Relaxed point defects in ScIn2Tl3Se6 (P-3m1)

Each is one defect in a periodic cell, named by the atoms that it adds and removes. Nearby atoms may have rearranged, and its site needn't be the most stable one. Unless it was free, the lattice is the bulk crystal's, which may come from another functional.

Tl in place of one Se atom (In14Sc7Se41Tl22, charge -1), relaxed in r2SCAN+rVV10:
84
Lattice="7.976 6.9074 0 9.97 -3.4537 0 -3.988 0 -22.9522" pbc="T T T"
Sc 3.993 0.007 -22.944
Se 7.98 4.633 -21.552
Se 3.98 -2.295 -21.481
Se -1.984 1.199 -21.518
Se 1.991 1.163 -21.483
Se 5.977 1.181 -21.47
Se 9.954 1.157 -21.523
Se 3.99 4.664 -21.492
Tl 1.948 -1.17 -19.181
Tl 0.031 2.319 -19.176
Tl 3.941 2.428 -19.206
Tl 8.028 2.373 -19.192
Tl 6.042 5.881 -19.202
Tl 5.972 -1.168 -19.134
Tl 11.896 2.283 -19.086
Se 3.917 0.134 -17.07
Se 13.928 3.355 -17.054
Se 8.018 0.084 -17.015
Se 6.005 3.643 -16.972
Se 0.026 0.025 -16.754
Se 1.962 3.455 -16.752
Se 9.924 3.473 -16.765
In 5.987 1.315 -15.766
In 3.989 -2.223 -15.464
In 7.949 -2.286 -15.351
In 3.963 4.633 -15.32
In 1.99 1.127 -15.215
In 9.995 1.149 -15.216
In 7.955 4.611 -15.208
Se 4.15 2.135 -13.906
Se 7.859 2.122 -13.856
Se 1.907 -1.159 -13.656
Se 12.015 2.299 -13.668
Se 5.929 5.602 -13.707
Se 10.075 -1.123 -13.646
Tl 5.912 -1.332 -13.485
Tl 2.161 3.399 -11.62
Tl -0.069 -0.015 -11.549
Tl 5.965 3.376 -11.507
Tl 9.942 3.362 -11.539
Tl 8.054 0.024 -11.353
Tl 3.932 0.053 -11.352
Tl 13.991 3.348 -11.22
Se 7.979 4.585 -9.153
Se 11.944 4.583 -9.177
Se 7.975 -2.304 -9.111
Se 1.943 1.141 -9.104
Se 5.987 1.099 -9.129
Se 10.044 1.117 -9.131
Se 4.016 4.569 -9.094
In 5.978 -1.177 -7.613
In 9.982 -1.161 -7.562
In 3.98 2.261 -7.6
In 8.002 2.288 -7.646
In 11.971 2.286 -7.596
In 5.994 5.725 -7.598
In 9.952 5.746 -7.628
Se 3.981 -0.032 -6.076
Se 7.983 0.001 -6.069
Se 5.993 3.418 -6.073
Se 9.974 3.45 -6.083
Se 13.95 3.446 -6.066
Se -0.018 -0.038 -6.039
Se 11.979 -0.013 -6.021
Tl 7.969 -2.293 -3.782
Tl 1.992 1.133 -3.785
Tl 5.982 1.148 -3.788
Tl 13.978 1.149 -3.799
Tl 9.963 1.161 -3.788
Tl 7.969 4.57 -3.794
Tl 11.954 4.603 -3.782
Se 5.993 -1.14 -1.499
Se 9.959 -1.136 -1.499
Se 3.993 2.322 -1.507
Se 7.969 2.3 -1.474
Se 11.959 2.316 -1.509
Se 15.963 2.31 -1.498
Se 9.96 5.766 -1.496
Sc 9.969 -3.428 -0.016
Sc 3.985 0.02 -0.039
Sc 11.955 0.032 -0.028
Sc 5.982 3.472 -0.012
Sc 9.96 3.469 -0.013
Sc 13.962 3.466 -0.031

Tl in place of one Se atom (In14Sc7Se41Tl22, charge -3), relaxed in r2SCAN+rVV10:
84
Lattice="7.976 6.9074 0 9.97 -3.4537 0 -3.988 0 -22.9522" pbc="T T T"
Sc 7.966 -0.014 -22.95
Se 7.988 4.6 -21.609
Se 3.977 -2.311 -21.49
Se -1.982 1.139 -21.495
Se 2.023 1.146 -21.523
Se 9.954 1.122 -21.528
Se 5.977 1.165 -21.495
Se 3.996 4.637 -21.53
Tl 1.901 -1.144 -19.103
Tl 0.066 2.246 -19.089
Tl 11.863 2.259 -19.115
Tl 7.996 2.359 -19.117
Tl 3.993 2.451 -19.101
Tl 6.093 5.683 -19.132
Tl 5.978 -1.125 -19.027
Se 13.966 3.24 -17.191
Se 3.826 0.145 -17.149
Se 8.112 0.06 -17.102
Se 1.949 3.442 -16.793
Se 6.02 3.462 -16.759
Se 9.9 3.468 -16.818
Se 0.012 -0.032 -16.721
In 4.018 -2.256 -15.567
In 7.899 -2.311 -15.404
In 5.982 1.094 -15.402
In 9.956 1.135 -15.26
In 3.983 4.618 -15.316
In 1.99 1.176 -15.239
In 7.995 4.613 -15.146
Se 11.992 2.304 -13.817
Se 1.988 -1.055 -13.663
Se 9.98 -1.118 -13.672
Se 8.095 2.344 -13.666
Se 3.913 2.369 -13.736
Se 5.942 5.624 -13.654
Tl 5.887 -1.206 -13.635
Tl 11.967 0.091 -11.655
Tl -0.063 -0.004 -11.61
Tl 5.949 3.354 -11.567
Tl 10.107 3.499 -11.618
Tl 8.025 0.041 -11.41
Tl 3.982 0.122 -11.417
Tl 13.971 3.399 -11.395
Se 7.986 4.584 -9.155
Se 7.961 -2.286 -9.11
Se 5.994 1.111 -9.078
Se 1.955 1.164 -9.136
Se 9.968 1.166 -9.096
Se 4.005 4.578 -9.104
Se 11.989 4.633 -9.108
In 1.976 -1.143 -7.651
In 5.983 -1.164 -7.568
In 9.968 -1.149 -7.604
In 3.973 2.28 -7.621
In 7.988 2.309 -7.607
In 11.969 2.3 -7.614
In 5.994 5.733 -7.643
Se -0.016 -0.027 -6.062
Se 5.984 3.44 -6.055
Se 9.98 3.469 -6.052
Se 3.956 -0.007 -6.04
Se 7.984 -0.009 -6.014
Se 11.965 -0.006 -6.039
Se 13.964 3.429 -6.041
Tl 7.982 -2.318 -3.782
Tl 1.972 1.136 -3.794
Tl 5.969 1.148 -3.791
Tl 13.96 1.133 -3.79
Tl 9.976 1.156 -3.79
Tl 7.971 4.582 -3.8
Tl 11.965 4.595 -3.786
Se 6.006 -1.163 -1.52
Se 9.97 -1.157 -1.496
Se 3.985 2.294 -1.511
Se 7.976 2.284 -1.51
Se 11.967 2.274 -1.517
Se 15.964 2.285 -1.509
Se 9.966 5.759 -1.521
Sc 9.972 -3.447 -0.004
Sc 3.996 -0.002 -0.035
Sc 7.986 -0.01 0
Sc 5.985 3.442 -0.021
Sc 9.97 3.448 -0.039
Sc 13.967 3.438 -0.034

Tl in place of one Se atom (In14Sc7Se41Tl22, charge +2, atomic moments summing to 0.5 μB), relaxed in r2SCAN+rVV10:
84
Lattice="7.976 6.9074 0 9.97 -3.4537 0 -3.988 0 -22.9522" pbc="T T T"
Se 3.994 -2.319 -21.506
Se 5.963 1.145 -21.495
Se -1.983 1.167 -21.497
Se 1.994 1.153 -21.475
Se 9.964 1.159 -21.48
Se 3.99 4.606 -21.473
Se 7.98 4.605 -21.481
Tl 2.058 -1.179 -19.296
Tl 7.912 2.276 -19.294
Tl 5.995 5.806 -19.293
Tl 5.974 -1.165 -19.246
Tl 0.022 2.321 -19.224
Tl 3.97 2.31 -19.222
Tl 11.964 2.274 -19.228
Se 0.144 -0.071 -16.919
Se 4.019 -0.01 -16.87
Se 7.942 -0.023 -16.89
Se 9.83 3.37 -16.924
Se 13.945 3.461 -16.862
Se 5.95 3.595 -16.886
Se 1.991 3.452 -16.778
In 8.144 -2.406 -15.603
In 5.97 1.328 -15.566
In 11.782 4.499 -15.593
In 9.952 1.129 -15.293
In 1.998 1.153 -15.27
In 7.964 4.595 -15.255
In 3.963 4.613 -15.246
Se 2.086 -1.19 -13.798
Se 9.836 -1.159 -13.794
Se 4.016 2.212 -13.76
Se 7.897 2.217 -13.789
Se 11.969 2.412 -13.771
Se 5.956 5.865 -13.783
Tl 5.947 -1.184 -13.423
Tl 0.045 0.024 -11.459
Tl 9.95 3.439 -11.451
Tl 2.022 3.457 -11.451
Tl 5.993 3.512 -11.444
Tl 3.95 0.032 -11.195
Tl 8.032 0.064 -11.222
Tl 13.961 3.4 -11.18
Se 8.001 -2.306 -9.172
Se 2.007 1.158 -9.15
Se 5.984 1.173 -9.165
Se 9.995 1.15 -9.155
Se 3.981 4.598 -9.153
Se 7.992 4.619 -9.141
Se 11.958 4.599 -9.143
In 5.984 -1.155 -7.612
In 9.973 -1.142 -7.582
In 3.986 2.289 -7.575
In 7.994 2.321 -7.605
In 11.98 2.304 -7.562
In 5.997 5.746 -7.598
In 9.963 5.759 -7.574
Se -0.004 0.004 -6.077
Se 3.996 -0.012 -6.086
Se 7.967 0.001 -6.117
Se 11.964 -0.003 -6.072
Se 5.982 3.449 -6.091
Se 9.976 3.447 -6.074
Se 13.977 3.453 -6.093
Tl 7.974 -2.295 -3.759
Tl 2.001 1.142 -3.762
Tl 9.957 1.142 -3.76
Tl 5.984 1.152 -3.76
Tl 13.961 1.151 -3.77
Tl 7.974 4.6 -3.767
Tl 11.967 4.599 -3.763
Se 5.98 -1.159 -1.486
Se 9.973 -1.163 -1.488
Se 3.993 2.303 -1.484
Se 7.97 2.299 -1.483
Se 11.959 2.298 -1.491
Se 15.955 2.29 -1.49
Se 9.976 5.744 -1.479
Sc 3.991 0.002 -0.02
Sc 7.975 -0.009 -0.026
Sc 11.96 0.003 -0.026
Sc 9.963 3.444 -0.019
Sc 13.961 3.449 -0.029
Sc 5.98 3.454 -0.014
Sc 7.982 6.9 -0.023

Tl in place of one Se atom (In14Sc7Se41Tl22, charge -2, atomic moments summing to 0.6 μB), relaxed in r2SCAN+rVV10:
84
Lattice="7.976 6.9074 0 9.97 -3.4537 0 -3.988 0 -22.9522" pbc="T T T"
Se 7.97 4.587 -21.578
Se 3.97 -2.31 -21.477
Se -1.988 1.143 -21.496
Se 2.007 1.143 -21.505
Se 9.939 1.119 -21.511
Se 5.961 1.154 -21.511
Se 3.99 4.632 -21.505
Tl 7.934 2.304 -19.157
Tl 3.997 2.412 -19.153
Tl 6.082 5.721 -19.155
Tl 1.877 -1.135 -19.145
Tl 6.004 -1.122 -19.101
Tl 0.035 2.248 -19.073
Tl 11.875 2.254 -19.15
Se 13.953 3.293 -17.151
Se 3.845 0.088 -17.133
Se 8.07 0.033 -17.025
Se 9.868 3.44 -16.882
Se 1.96 3.451 -16.806
Se 6.005 3.471 -16.774
Se 0.005 -0.025 -16.705
In 3.979 -2.284 -15.692
In 5.951 1.105 -15.404
In 7.905 -2.325 -15.348
In 9.955 1.139 -15.285
In 4 4.638 -15.308
In 1.984 1.189 -15.244
In 8.001 4.595 -15.162
Se 12.011 2.441 -13.883
Se 2.141 -1.105 -13.766
Se 3.913 2.398 -13.754
Se 9.998 -1.082 -13.658
Se 8.066 2.315 -13.695
Tl 5.889 -1.181 -13.58
Se 5.998 5.633 -13.631
Tl 0.053 0.003 -11.584
Tl 12.015 0.176 -11.649
Tl 10.064 3.501 -11.567
Tl 5.957 3.353 -11.537
Tl 3.978 0.142 -11.388
Tl 13.967 3.39 -11.364
Tl 8.033 0.039 -11.34
Se 7.981 4.583 -9.156
Se 7.985 -2.314 -9.134
Se 5.999 1.114 -9.071
Se 1.964 1.189 -9.132
Se 9.972 1.159 -9.114
Se 4.019 4.57 -9.084
Se 11.988 4.628 -9.131
In 1.978 -1.143 -7.658
In 5.991 -1.171 -7.585
In 9.971 -1.154 -7.598
In 3.977 2.286 -7.587
In 7.993 2.306 -7.603
In 11.975 2.297 -7.613
In 5.998 5.728 -7.615
Se -0.01 -0.03 -6.063
Se 3.957 -0.019 -6.056
Se 9.986 3.461 -6.074
Se 7.987 -0.02 -6.035
Se 11.957 -0.001 -6.029
Se 5.996 3.433 -6.036
Se 13.961 3.44 -6.05
Tl 7.976 -2.323 -3.779
Tl 1.977 1.137 -3.786
Tl 5.968 1.134 -3.785
Tl 13.961 1.136 -3.785
Tl 9.965 1.158 -3.785
Tl 7.98 4.581 -3.792
Tl 11.954 4.592 -3.781
Se 5.988 -1.173 -1.509
Se 9.957 -1.162 -1.499
Se 3.985 2.289 -1.504
Se 7.958 2.284 -1.5
Se 11.96 2.275 -1.51
Se 15.96 2.282 -1.492
Se 9.959 5.755 -1.504
Sc 9.966 -3.447 -0.002
Sc 3.988 -0.01 -0.027
Sc 7.967 -0.016 -0.006
Sc 11.95 -0.017 -0.013
Sc 5.976 3.441 -0.009
Sc 9.957 3.447 -0.038
Sc 13.958 3.431 -0.024

Tl in place of one In atom (In13Sc7Se42Tl22, charge -2), relaxed in r2SCAN+rVV10:
84
Lattice="7.976 6.9074 0 9.97 -3.4537 0 -3.988 0 -22.9522" pbc="T T T"
Sc -0.001 -0.006 -22.937
Sc 3.987 0.005 -22.932
Sc 7.975 0.004 -22.928
Sc 9.977 3.455 -22.933
Se 1.994 1.157 -21.45
Se 9.979 1.151 -21.452
Se 3.989 4.611 -21.48
Se 7.969 4.611 -21.451
Se 3.993 -2.304 -21.445
Se -1.999 1.152 -21.446
Se 5.975 1.174 -21.447
Tl 2 -1.155 -19.162
Tl 5.984 -1.146 -19.166
Tl 0.017 2.304 -19.154
Tl 3.985 2.33 -19.161
Tl 7.972 2.309 -19.16
Tl 11.963 2.289 -19.157
Tl 5.985 5.765 -19.168
Se 0.025 0.01 -16.89
Se 3.993 0.027 -16.898
Se 7.996 0 -16.898
Se 9.968 3.441 -16.888
Se 5.973 3.478 -16.876
Se 13.946 3.454 -16.896
Se 1.996 3.459 -16.841
In 7.977 -2.292 -15.353
In 3.993 -2.305 -15.349
In 1.997 1.152 -15.296
In 5.971 1.151 -15.347
In 9.969 1.152 -15.298
In 3.984 4.614 -15.286
In 7.978 4.609 -15.326
Se 2.033 -1.186 -13.844
Se 5.977 -1.153 -13.838
Se 9.955 -1.161 -13.786
Se 3.989 2.302 -13.779
Se 7.921 2.272 -13.841
Se 11.954 2.315 -13.779
Se 5.987 5.811 -13.839
Tl 11.953 -0.008 -11.46
Tl 0.106 -0.07 -11.445
Tl 4.039 -0.03 -11.391
Tl 7.925 -0.031 -11.39
Tl 9.853 3.41 -11.419
Tl 13.973 3.503 -11.391
Tl 6.02 3.583 -11.442
Se 8.2 -2.451 -9.327
Se 5.988 1.4 -9.338
Se 11.751 4.477 -9.333
Se 2.045 1.149 -9.175
Se 9.95 1.107 -9.179
Se 3.96 4.625 -9.185
Se 7.994 4.594 -9.097
Tl 5.985 -1.149 -7.666
In 9.958 -1.187 -7.644
In 2.015 -1.14 -7.625
In 4.014 2.296 -7.648
In 7.995 2.269 -7.625
In 11.96 2.322 -7.649
In 5.961 5.74 -7.641
Se 11.965 -0.005 -6.178
Se -0.041 -0.023 -6.101
Se 6.011 3.413 -6.106
Se 9.996 3.474 -6.084
Se 3.778 0.122 -5.957
Se 8.178 0.099 -5.953
Se 13.965 3.213 -5.976
Tl 7.952 -2.287 -3.866
Tl 5.971 1.093 -3.871
Tl 10.096 1.171 -3.856
Tl 12.023 4.625 -3.882
Tl 13.932 1.035 -3.829
Tl 1.89 1.224 -3.835
Tl 7.977 4.594 -3.794
Se 7.98 2.289 -1.482
Se 15.944 2.294 -1.474
Se 9.975 5.76 -1.482
Se 5.986 -1.157 -1.444
Se 9.943 -1.135 -1.415
Se 3.976 2.266 -1.426
Se 11.998 2.313 -1.427
Sc 9.968 -3.447 -0.001
Sc 5.981 3.445 -0.007
Sc 9.976 3.456 -0.012

In in place of one Se atom (In15Sc7Se41Tl21, charge +1), relaxed in r2SCAN+rVV10:
84
Lattice="7.976 6.9074 0 9.97 -3.4537 0 -3.988 0 -22.9522" pbc="T T T"
Se 3.993 -2.329 -21.518
Se -1.991 1.133 -21.481
Se 2.009 1.13 -21.49
Se 5.949 1.126 -21.52
Se 9.955 1.14 -21.464
Se 3.988 4.601 -21.496
Se 7.967 4.577 -21.509
Tl 2.027 -1.199 -19.298
Tl 7.849 2.271 -19.264
Tl 5.983 -1.151 -19.224
Tl 0.051 2.289 -19.18
Tl 3.978 2.336 -19.21
Tl 11.959 2.275 -19.249
Tl 6.008 5.72 -19.219
Se 3.94 0.024 -17.004
Se 9.806 3.362 -16.968
Se 0.149 -0.094 -16.899
Se 8.019 -0.019 -16.946
Se 13.979 3.489 -16.863
Se 1.99 3.476 -16.795
Se 5.949 3.445 -16.737
In 11.764 4.57 -15.711
In 8.169 -2.355 -15.608
In 5.953 1.074 -15.35
In 2.017 1.193 -15.287
In 9.95 1.162 -15.298
In 3.976 4.622 -15.231
In 7.959 4.584 -15.236
Se 11.974 2.528 -13.864
Se 2.167 -1.132 -13.835
Se 9.843 -1.123 -13.795
Se 5.977 5.932 -13.795
Se 3.919 2.322 -13.683
Se 7.981 2.323 -13.702
In 5.859 -1.139 -13.347
Tl 0.066 0.047 -11.464
Tl 11.99 0.137 -11.476
Tl 10.014 3.509 -11.509
Tl 5.977 3.551 -11.472
Tl 8.01 0.09 -11.263
Tl 13.938 3.354 -11.285
Tl 3.961 0.106 -11.216
Se 7.994 -2.313 -9.209
Se 2.006 1.179 -9.172
Se 9.972 1.169 -9.161
Se 7.992 4.61 -9.16
Se 5.987 1.181 -9.148
Se 3.982 4.539 -9.085
Se 11.992 4.622 -9.147
In 1.995 -1.15 -7.624
In 5.988 -1.154 -7.623
In 9.965 -1.142 -7.629
In 7.992 2.321 -7.606
In 11.98 2.301 -7.585
In 6.003 5.74 -7.616
In 3.989 2.297 -7.542
Se 0.005 0.001 -6.113
Se 3.984 -0.015 -6.088
Se 7.967 -0.014 -6.12
Se 11.928 -0.011 -6.06
Se 13.984 3.446 -6.095
Se 6.011 3.451 -6.052
Se 9.986 3.45 -6.094
Tl 7.979 -2.319 -3.784
Tl 1.987 1.128 -3.783
Tl 5.977 1.135 -3.777
Tl 9.948 1.145 -3.774
Tl 13.949 1.127 -3.785
Tl 7.994 4.606 -3.789
Tl 11.966 4.582 -3.774
Se 5.972 -1.184 -1.498
Se 9.977 -1.174 -1.506
Se 3.986 2.281 -1.486
Se 7.954 2.289 -1.5
Se 11.958 2.269 -1.5
Se 15.95 2.268 -1.501
Se 9.979 5.734 -1.487
Sc 3.985 -0.017 -0.015
Sc 7.966 -0.025 -0.042
Sc 11.959 -0.026 -0.018
Sc 5.975 3.435 -0.015
Sc 9.959 3.43 -0.037
Sc 13.957 3.423 -0.031
Sc 7.98 6.891 -0.032

In in place of one Se atom (In15Sc7Se41Tl21, charge +3), relaxed in r2SCAN+rVV10:
84
Lattice="7.976 6.9074 0 9.97 -3.4537 0 -3.988 0 -22.9522" pbc="T T T"
Se 3.992 -2.314 -21.507
Se -1.987 1.163 -21.497
Se 1.992 1.161 -21.478
Se 5.963 1.151 -21.499
Se 9.974 1.163 -21.474
Se 3.988 4.601 -21.48
Se 7.982 4.609 -21.459
Tl 2.068 -1.157 -19.292
Tl 5.972 -1.17 -19.268
Tl 7.913 2.253 -19.292
Tl 5.977 5.808 -19.297
Tl -0.002 2.32 -19.228
Tl 3.978 2.284 -19.227
Tl 11.979 2.284 -19.232
Se 0.128 -0.072 -16.915
Se 9.825 3.377 -16.933
Se 5.944 3.583 -16.874
Se 4.051 -0.037 -16.806
Se 7.913 -0.045 -16.837
Se 1.994 3.445 -16.791
Se 13.94 3.495 -16.799
In 8.161 -2.421 -15.548
In 5.971 1.346 -15.513
In 11.75 4.474 -15.549
In 2.008 1.148 -15.282
In 9.947 1.115 -15.317
In 3.953 4.62 -15.252
In 7.96 4.593 -15.256
Se 2.065 -1.175 -13.786
Se 9.858 -1.153 -13.782
Se 7.932 2.221 -13.775
Se 11.957 2.389 -13.762
Se 5.954 5.834 -13.767
Se 4.002 2.226 -13.742
In 5.951 -1.163 -13.428
Tl 0.019 0.007 -11.454
Tl 2.01 3.463 -11.463
Tl 6.008 3.501 -11.456
Tl 9.95 3.466 -11.447
Tl 4.01 0.014 -11.209
Tl 7.964 0.006 -11.222
Tl 13.962 3.459 -11.206
Se 7.995 -2.307 -9.174
Se 2.074 1.126 -9.242
Se 9.922 1.121 -9.248
Se 5.984 1.182 -9.167
Se 7.983 4.618 -9.156
Se 11.97 4.601 -9.164
Se 3.989 4.665 -9.227
In 5.984 -1.148 -7.587
In 9.956 -1.138 -7.631
In 3.992 2.285 -7.609
In 7.985 2.329 -7.608
In 11.99 2.318 -7.614
In 6.005 5.75 -7.596
In 9.963 5.751 -7.601
Se 11.958 0.002 -6.184
Se 0.024 0.032 -6.118
Se 3.977 -0.009 -6.104
Se 7.975 0.015 -6.123
Se 9.987 3.427 -6.114
Se 13.977 3.448 -6.104
Se 5.961 3.456 -6.108
Tl 7.984 -2.291 -3.762
Tl 5.978 1.148 -3.762
Tl 9.98 1.142 -3.76
Tl 13.94 1.143 -3.762
Tl 2.003 1.179 -3.757
Tl 7.986 4.615 -3.779
Tl 11.964 4.602 -3.765
Se 5.977 -1.161 -1.488
Se 9.974 -1.158 -1.485
Se 3.992 2.301 -1.483
Se 7.979 2.304 -1.501
Se 11.962 2.304 -1.485
Se 15.949 2.287 -1.504
Se 9.974 5.753 -1.489
Sc 3.993 0.001 -0.018
Sc 7.973 -0.006 -0.032
Sc 11.963 0.004 -0.023
Sc 5.98 3.455 -0.021
Sc 9.967 3.451 -0.021
Sc 13.96 3.452 -0.025
Sc 7.978 6.901 -0.028

In in place of one Se atom (In15Sc7Se41Tl21, charge -1), relaxed in r2SCAN+rVV10:
84
Lattice="7.976 6.9074 0 9.97 -3.4537 0 -3.988 0 -22.9522" pbc="T T T"
Sc 3.992 0.008 -22.94
Se 3.976 -2.291 -21.472
Se -1.984 1.201 -21.516
Se 1.989 1.163 -21.481
Se 5.977 1.182 -21.465
Se 9.954 1.158 -21.519
Se 7.976 4.63 -21.548
Se 3.99 4.666 -21.491
Tl 1.929 -1.164 -19.181
Tl 0.029 2.317 -19.171
Tl 3.94 2.429 -19.216
Tl 8.034 2.366 -19.187
Tl 6.036 5.886 -19.196
Tl 5.976 -1.17 -19.134
Tl 11.905 2.286 -19.081
Se 3.906 0.127 -17.081
Se 8.017 0.074 -16.996
Se 13.932 3.367 -17.031
Se 6.006 3.632 -16.979
Se 1.962 3.459 -16.758
Se 9.946 3.487 -16.755
Se -0.007 0.041 -16.736
In 5.979 1.302 -15.762
In 4.003 -2.198 -15.436
In 7.939 -2.277 -15.291
In 3.963 4.635 -15.322
In 1.987 1.124 -15.225
In 9.999 1.154 -15.214
In 7.953 4.606 -15.219
Se 4.146 2.132 -13.916
Se 7.861 2.118 -13.859
Se 1.897 -1.165 -13.665
Se 12.016 2.303 -13.668
Se 5.934 5.584 -13.708
Se 10.093 -1.118 -13.643
In 5.909 -1.352 -13.49
Tl 2.177 3.403 -11.616
Tl -0.057 -0.01 -11.544
Tl 5.962 3.372 -11.5
Tl 9.937 3.352 -11.539
Tl 3.955 0.03 -11.381
Tl 8.035 0.006 -11.385
Tl 14.002 3.38 -11.24
Se 7.979 4.585 -9.16
Se 11.945 4.584 -9.183
Se 7.975 -2.307 -9.114
Se 1.941 1.144 -9.104
Se 5.988 1.093 -9.14
Se 10.043 1.115 -9.136
Se 4.015 4.574 -9.095
In 8.003 2.285 -7.659
In 5.978 -1.179 -7.618
In 9.986 -1.162 -7.561
In 3.982 2.265 -7.609
In 11.967 2.285 -7.6
In 5.995 5.725 -7.602
In 9.952 5.747 -7.633
Se 3.982 -0.029 -6.083
Se 7.984 0.001 -6.074
Se 5.997 3.415 -6.079
Se 13.949 3.447 -6.069
Se 9.971 3.452 -6.089
Se -0.019 -0.041 -6.039
Se 11.982 -0.011 -6.016
Tl 7.971 -2.292 -3.783
Tl 1.99 1.133 -3.786
Tl 5.981 1.149 -3.788
Tl 13.983 1.149 -3.803
Tl 9.963 1.163 -3.79
Tl 7.968 4.569 -3.795
Tl 11.952 4.604 -3.785
Se 5.991 -1.14 -1.496
Se 9.958 -1.134 -1.496
Se 3.991 2.323 -1.505
Se 7.967 2.3 -1.47
Se 11.96 2.317 -1.509
Se 15.963 2.313 -1.494
Se 9.958 5.766 -1.493
Sc 9.967 -3.425 -0.011
Sc 3.983 0.019 -0.037
Sc 11.955 0.033 -0.026
Sc 5.98 3.474 -0.01
Sc 9.959 3.468 -0.012
Sc 13.961 3.466 -0.026

In in place of one Se atom (In15Sc7Se41Tl21, charge -3), relaxed in r2SCAN+rVV10:
84
Lattice="7.976 6.9074 0 9.97 -3.4537 0 -3.988 0 -22.9522" pbc="T T T"
Sc 4 -0.008 -22.947
Sc 7.967 -0.013 -22.948
Se 7.987 4.601 -21.605
Se 3.977 -2.308 -21.482
Se -1.982 1.139 -21.489
Se 2.02 1.145 -21.52
Se 9.955 1.123 -21.526
Se 5.982 1.167 -21.485
Se 3.995 4.637 -21.525
Tl 1.896 -1.139 -19.094
Tl 0.059 2.251 -19.088
Tl 11.874 2.259 -19.106
Tl 3.985 2.432 -19.105
Tl 8.012 2.359 -19.107
Tl 6.082 5.681 -19.128
Tl 5.977 -1.126 -19.013
Se 13.968 3.248 -17.17
Se 3.826 0.136 -17.131
Se 8.111 0.063 -17.09
Se 1.952 3.438 -16.797
Se 6.018 3.438 -16.756
Se 9.929 3.484 -16.801
Se -0.014 -0.019 -16.72
In 4.026 -2.256 -15.5
In 7.898 -2.31 -15.365
In 5.982 1.092 -15.37
In 9.957 1.133 -15.264
In 3.978 4.618 -15.318
In 1.994 1.166 -15.244
In 7.989 4.615 -15.161
Se 11.98 2.281 -13.806
In 5.909 -1.189 -13.679
Se 1.959 -1.06 -13.661
Se 9.991 -1.125 -13.683
Se 3.912 2.372 -13.74
Se 8.097 2.352 -13.676
Se 5.939 5.619 -13.668
Tl -0.068 -0.001 -11.605
Tl 11.964 0.071 -11.639
Tl 5.947 3.362 -11.562
Tl 10.101 3.49 -11.61
Tl 8.015 0.036 -11.452
Tl 4.014 0.087 -11.449
Tl 13.98 3.449 -11.427
Se 7.988 4.587 -9.159
Se 7.958 -2.282 -9.116
Se 5.997 1.109 -9.092
Se 1.952 1.159 -9.139
Se 9.97 1.168 -9.096
Se 3.998 4.583 -9.115
Se 11.986 4.633 -9.114
In 1.978 -1.142 -7.65
In 5.99 5.735 -7.656
In 5.98 -1.163 -7.575
In 9.973 -1.149 -7.607
In 3.973 2.283 -7.636
In 7.987 2.309 -7.612
In 11.964 2.301 -7.615
Se -0.021 -0.031 -6.065
Se 5.982 3.44 -6.067
Se 9.978 3.473 -6.051
Se 3.96 0 -6.044
Se 7.982 -0.009 -6.022
Se 11.97 -0.006 -6.035
Se 13.964 3.429 -6.048
Tl 7.983 -2.318 -3.784
Tl 1.967 1.135 -3.802
Tl 13.964 1.133 -3.797
Tl 5.972 1.153 -3.794
Tl 9.979 1.154 -3.795
Tl 7.968 4.579 -3.806
Tl 11.966 4.6 -3.791
Se 6.007 -1.161 -1.519
Se 9.969 -1.156 -1.493
Se 3.984 2.295 -1.512
Se 7.977 2.283 -1.506
Se 11.969 2.275 -1.517
Se 15.966 2.287 -1.505
Se 9.964 5.757 -1.519
Sc 9.971 -3.446 0
Sc 3.994 -0.002 -0.035
Sc 5.986 3.442 -0.02
Sc 9.971 3.448 -0.037
Sc 13.968 3.441 -0.032
